Relaxed structures: P-6m2 TaN(10-10) on P6/mmm LaGa2(10-11)

12 cells of TaN(10-10) on 4 of LaGa2(10-11), with [1-210] along [1-210]; the film is strained by +0.6% and −2.6% in the plane and +0.7% along its normal. The learned potential PET-MAD placed the film on the substrate, for up to three pairs of terminations. DFT then relaxed up to 6 Å on each side of the interface, with the rest of the substrate held and the rest of the film rigid, and the same atoms of each slab alone.

The interface (40 Ga, 20 La, 60 N and 60 Ta atoms), relaxed in r2SCAN+rVV10:
180
Lattice="-8.5663 0 0 0 -11.5969 0 0 0 38.4" pbc="T T F"
Ga -6.431 -7.488 6.798
Ga -2.148 -7.488 6.798
Ga -4.29 -1.689 6.798
Ga -0.006 -1.689 6.798
La -4.288 -9.696 7.04
La -0.005 -9.696 7.04
La -6.429 -3.897 7.04
La -2.146 -3.897 7.04
Ga -4.29 -6.402 7.45
Ga -0.006 -6.402 7.45
Ga -6.431 -0.603 7.45
Ga -2.148 -0.603 7.45
Ga -6.43 -10.434 9.303
Ga -2.147 -10.434 9.303
Ga -4.288 -4.635 9.303
Ga -0.005 -4.635 9.303
La -6.42 -7.13 9.953
La -2.137 -7.13 9.953
La -8.562 -1.331 9.953
La -4.279 -1.331 9.953
Ga -4.288 -9.629 10.29
Ga -0.005 -9.629 10.29
Ga -6.43 -3.83 10.29
Ga -2.147 -3.83 10.29
Ga -4.283 -8.04 12.207
Ga 0 -8.04 12.207
Ga -6.425 -2.242 12.207
Ga -2.142 -2.242 12.207
La -6.425 -10.544 12.683
La -2.142 -10.544 12.683
La -4.283 -4.746 12.683
La 0 -4.746 12.683
Ga -6.425 -7.249 13.158
Ga -2.142 -7.249 13.158
Ga -4.283 -1.451 13.158
Ga 0 -1.451 13.158
Ga -8.556 -11.409 15
Ga -6.435 -5.614 15.001
Ga -4.289 -11.458 15.052
Ga -2.137 -5.666 15.057
La -4.278 -8.163 15.615
La -8.551 -8.141 15.57
La -2.149 -2.364 15.617
La -6.442 -2.342 15.567
Ga -6.424 -10.682 16.041
Ga -2.135 -10.685 15.953
Ga -4.292 -4.882 15.95
Ga -0.002 -4.88 16.034
Ga -2.105 -9.064 17.748
Ga -4.324 -3.265 17.749
Ga -6.408 -9.093 17.939
Ga -0.018 -3.291 17.928
La -0.047 -11.57 18.37
La -4.254 -11.474 18.416
La -6.383 -5.774 18.366
La -2.168 -5.67 18.419
Ga -0.032 -8.19 18.77
Ga -4.164 -8.14 18.819
Ga -6.399 -2.396 18.768
Ga -2.262 -2.342 18.824
N -6.06 -11.097 20.716
N -3.273 -11.062 20.733
N -0.365 -11.051 20.735
N -3.27 -8.141 20.723
N -0.372 -8.147 20.74
N -6.1 -5.252 20.734
N -3.193 -5.265 20.733
N -0.409 -5.297 20.717
N -6.094 -2.348 20.74
N -3.196 -2.341 20.722
N -6.1 -8.091 20.783
N -0.367 -2.293 20.781
Ta -7.495 -9.604 21.409
Ta -4.679 -9.6 21.448
Ta -1.819 -9.617 21.39
Ta -4.661 -6.689 21.447
Ta -7.538 -3.807 21.407
Ta -4.646 -3.818 21.389
Ta -1.788 -3.801 21.45
Ta -1.805 -0.889 21.445
Ta -7.525 -6.7 21.482
Ta -1.804 -6.698 21.508
Ta -7.509 -0.902 21.485
Ta -4.663 -0.9 21.507
N -1.807 -11.042 23.145
N -1.81 -8.162 23.15
N -4.66 -5.243 23.145
N -4.657 -2.363 23.15
N -7.516 -11.042 23.158
N -4.662 -11.045 23.174
N -7.519 -8.153 23.166
N -4.663 -8.146 23.169
N -7.517 -5.243 23.156
N -1.805 -5.247 23.175
N -7.514 -2.355 23.165
N -1.804 -2.347 23.169
Ta -6.092 -9.596 24.011
Ta -3.232 -9.598 24.007
Ta -0.38 -9.6 24
Ta -6.089 -6.697 24.021
Ta -3.239 -6.699 24.021
Ta -0.377 -6.7 24.022
Ta -6.087 -3.801 24
Ta -3.235 -3.799 24.007
Ta -0.374 -3.798 24.011
Ta -6.09 -0.902 24.022
Ta -3.228 -0.9 24.021
Ta -0.378 -0.899 24.021
N -6.088 -11.047 25.714
N -3.233 -11.047 25.714
N -0.377 -11.047 25.714
N -6.088 -8.148 25.714
N -3.233 -8.148 25.714
N -0.377 -8.148 25.714
N -6.088 -5.248 25.714
N -3.233 -5.248 25.714
N -0.377 -5.248 25.714
N -6.088 -2.349 25.714
N -3.233 -2.349 25.714
N -0.377 -2.349 25.714
Ta -7.519 -9.597 26.57
Ta -4.663 -9.597 26.57
Ta -1.808 -9.597 26.57
Ta -7.519 -6.698 26.57
Ta -4.663 -6.698 26.57
Ta -1.808 -6.698 26.57
Ta -7.519 -3.798 26.57
Ta -4.663 -3.798 26.57
Ta -1.808 -3.798 26.57
Ta -7.519 -0.899 26.57
Ta -4.663 -0.899 26.57
Ta -1.808 -0.899 26.57
N -7.522 -11.049 28.26
N -4.666 -11.049 28.26
N -1.811 -11.049 28.26
N -7.522 -8.15 28.26
N -4.666 -8.15 28.26
N -1.811 -8.15 28.26
N -7.522 -5.25 28.26
N -4.666 -5.25 28.26
N -1.811 -5.25 28.26
N -7.522 -2.351 28.26
N -4.666 -2.351 28.26
N -1.811 -2.351 28.26
Ta -6.094 -9.598 29.116
Ta -3.239 -9.598 29.116
Ta -0.383 -9.598 29.116
Ta -6.094 -6.699 29.116
Ta -3.239 -6.699 29.116
Ta -0.383 -6.699 29.116
Ta -6.094 -3.8 29.116
Ta -3.239 -3.8 29.116
Ta -0.383 -3.8 29.116
Ta -6.094 -0.9 29.116
Ta -3.239 -0.9 29.116
Ta -0.383 -0.9 29.116
N -6.093 -11.047 30.801
N -3.238 -11.047 30.801
N -0.382 -11.047 30.801
N -6.093 -8.148 30.801
N -3.238 -8.148 30.801
N -0.382 -8.148 30.801
N -6.093 -5.249 30.801
N -3.238 -5.249 30.801
N -0.382 -5.249 30.801
N -6.093 -2.35 30.801
N -3.238 -2.35 30.801
N -0.382 -2.35 30.801
Ta -7.52 -9.597 31.661
Ta -4.665 -9.597 31.661
Ta -1.81 -9.597 31.661
Ta -7.52 -6.698 31.661
Ta -4.665 -6.698 31.661
Ta -1.81 -6.698 31.661
Ta -7.52 -3.798 31.661
Ta -4.665 -3.798 31.661
Ta -1.81 -3.798 31.661
Ta -7.52 -0.899 31.661
Ta -4.665 -0.899 31.661
Ta -1.81 -0.899 31.661

The strained slab of P-6m2 TaN(10-10) alone (60 N and 60 Ta atoms), relaxed in r2SCAN+rVV10:
120
Lattice="-8.5663 0 0 0 -11.5969 0 0 0 24" pbc="T T F"
N -6.094 -11.026 6.564
N -3.239 -11.026 6.563
N -0.383 -11.026 6.563
N -6.094 -8.127 6.564
N -3.239 -8.127 6.564
N -0.383 -8.127 6.564
N -6.094 -5.228 6.563
N -3.239 -5.228 6.563
N -0.383 -5.228 6.563
N -6.094 -2.329 6.565
N -3.239 -2.329 6.565
N -0.383 -2.329 6.564
Ta -7.521 -9.576 7.176
Ta -4.666 -9.576 7.176
Ta -1.81 -9.576 7.176
Ta -7.521 -6.677 7.176
Ta -4.666 -6.677 7.176
Ta -1.81 -6.677 7.176
Ta -7.521 -3.778 7.176
Ta -4.666 -3.778 7.176
Ta -1.81 -3.778 7.176
Ta -7.521 -0.879 7.176
Ta -4.666 -0.879 7.176
Ta -1.81 -0.879 7.176
N -7.521 -11.027 8.941
N -4.665 -11.027 8.941
N -1.81 -11.027 8.941
N -7.521 -8.127 8.94
N -4.665 -8.127 8.94
N -1.81 -8.127 8.94
N -7.521 -5.228 8.941
N -4.665 -5.228 8.941
N -1.81 -5.228 8.941
N -7.521 -2.329 8.94
N -4.665 -2.329 8.94
N -1.81 -2.329 8.94
Ta -6.093 -9.577 9.787
Ta -3.238 -9.577 9.787
Ta -0.382 -9.577 9.787
Ta -6.093 -6.678 9.787
Ta -3.238 -6.678 9.787
Ta -0.382 -6.678 9.787
Ta -6.093 -3.779 9.787
Ta -3.238 -3.779 9.787
Ta -0.382 -3.779 9.787
Ta -6.093 -0.879 9.787
Ta -3.238 -0.879 9.787
Ta -0.382 -0.879 9.787
N -6.092 -11.027 11.493
N -3.237 -11.027 11.493
N -0.382 -11.027 11.493
N -6.092 -8.128 11.493
N -3.237 -8.128 11.493
N -0.382 -8.128 11.493
N -6.092 -5.228 11.493
N -3.237 -5.228 11.493
N -0.382 -5.228 11.493
N -6.092 -2.329 11.493
N -3.237 -2.329 11.493
N -0.382 -2.329 11.493
Ta -7.523 -9.577 12.349
Ta -4.668 -9.577 12.349
Ta -1.812 -9.577 12.349
Ta -7.523 -6.678 12.349
Ta -4.668 -6.678 12.349
Ta -1.812 -6.678 12.349
Ta -7.523 -3.778 12.349
Ta -4.668 -3.778 12.349
Ta -1.812 -3.778 12.349
Ta -7.523 -0.879 12.349
Ta -4.668 -0.879 12.349
Ta -1.812 -0.879 12.349
N -7.526 -11.029 14.039
N -4.671 -11.029 14.039
N -1.815 -11.029 14.039
N -7.526 -8.13 14.039
N -4.671 -8.13 14.039
N -1.815 -8.13 14.039
N -7.526 -5.23 14.039
N -4.671 -5.23 14.039
N -1.815 -5.23 14.039
N -7.526 -2.331 14.039
N -4.671 -2.331 14.039
N -1.815 -2.331 14.039
Ta -6.098 -9.578 14.895
Ta -3.243 -9.578 14.895
Ta -0.388 -9.578 14.895
Ta -6.098 -6.679 14.895
Ta -3.243 -6.679 14.895
Ta -0.388 -6.679 14.895
Ta -6.098 -3.78 14.895
Ta -3.243 -3.78 14.895
Ta -0.388 -3.78 14.895
Ta -6.098 -0.88 14.895
Ta -3.243 -0.88 14.895
Ta -0.388 -0.88 14.895
N -6.098 -11.027 16.58
N -3.242 -11.027 16.58
N -0.387 -11.027 16.58
N -6.098 -8.128 16.58
N -3.242 -8.128 16.58
N -0.387 -8.128 16.58
N -6.098 -5.229 16.58
N -3.242 -5.229 16.58
N -0.387 -5.229 16.58
N -6.098 -2.33 16.58
N -3.242 -2.33 16.58
N -0.387 -2.33 16.58
Ta -7.525 -9.577 17.441
Ta -4.669 -9.577 17.441
Ta -1.814 -9.577 17.441
Ta -7.525 -6.678 17.441
Ta -4.669 -6.678 17.441
Ta -1.814 -6.678 17.441
Ta -7.525 -3.778 17.441
Ta -4.669 -3.778 17.441
Ta -1.814 -3.778 17.441
Ta -7.525 -0.879 17.441
Ta -4.669 -0.879 17.441
Ta -1.814 -0.879 17.441
